Tetragonal Cs2ZnSiTe4 from first principles

This crystal was built from Cs2ZnSnTe4 (I-42m; itself a constructed crystal) by replacing Sn by Si.

Method
The geometry is from HSE06 (our DFT code, 420 eV cutoff) under symmetry constraints. Single-point runs followed with G0W0@PBE (VASP). Values from r2SCAN (our DFT code) and r2SCAN+SOC (our DFT code) follow a separate relaxation.

Computing times, on virtual CPUs of a shared AMD EPYC server
Method | k-points | One run
HSE06 (our DFT code) | 3×3×3 | 64 s on 2 CPUs
r2SCAN (our DFT code) | 5×5×5 | 69 s on 1 CPU
r2SCAN+SOC (our DFT code) | 5×5×5 | 72 s on 2 CPUs
HLE17 (VASP) | 5×5×5 | not given
DD-r2SCANH (VASP) | 3×3×3 | not given
G0W0@PBE (VASP) | 2×2×2 | not given
evGW0@PBEsol (VASP) | 2×2×2 | not given
One run is the wall time to compute the 8-atom cell from scratch, at fixed geometry with those k-points, plus any analysis of its bands, orbitals and charges, which differs between methods. One run of DD-r2SCANH (VASP) leaves out the run for its permittivity. Semilocal runs correct the energies, forces and stresses of HSE06 (our DFT code) for a coarse k-mesh, and a single run's time leaves them out.

The G0W0@PBE gap is rough, as its basis and k-mesh aren't fully converged.

Structure
Tetragonal, I-42m (No. 121), with a = 9.192 Å, c = 7.172 Å
Zn 2a (0, 0, 0)
Si 2b (0, 0, 1/2)
Te 8i (0.352, 0.352, 0.231)
Cs 4c (0, 1/2, 0)

Zn has 4 Te at 2.73 Å; Si has 4 Te at 2.54 Å.

Properties
Band gap (eV): HSE06 gives 2.07, G0W0@PBE gives 2.38, r2SCAN gives 1.57, r2SCAN+SOC gives 1.31
Formation energy (eV/atom): HSE06 gives −0.727, r2SCAN gives −0.759, r2SCAN+SOC gives −0.753
Volume per atom (Å³): HSE06 gives 37.88, r2SCAN gives 37.47, r2SCAN+SOC gives 37.50
Harmonic-mean electron mass (m_e): r2SCAN gives 0.444, r2SCAN+SOC gives 0.450
Harmonic-mean hole mass (m_e): r2SCAN gives 0.59, r2SCAN+SOC gives 0.51
Highest TO phonon at Γ (cm⁻¹): HSE06 gives 367, r2SCAN gives 353

In HSE06 the gap is indirect. The self-consistent evGW0@PBEsol in the program VASP gives a band gap of 2.48 eV. HLE17 in the program VASP disagrees on the harmonic-mean hole mass, giving 0.84 m_e.

Stability
At 0 K, HSE06 finds no imaginary vibration at the zone centre.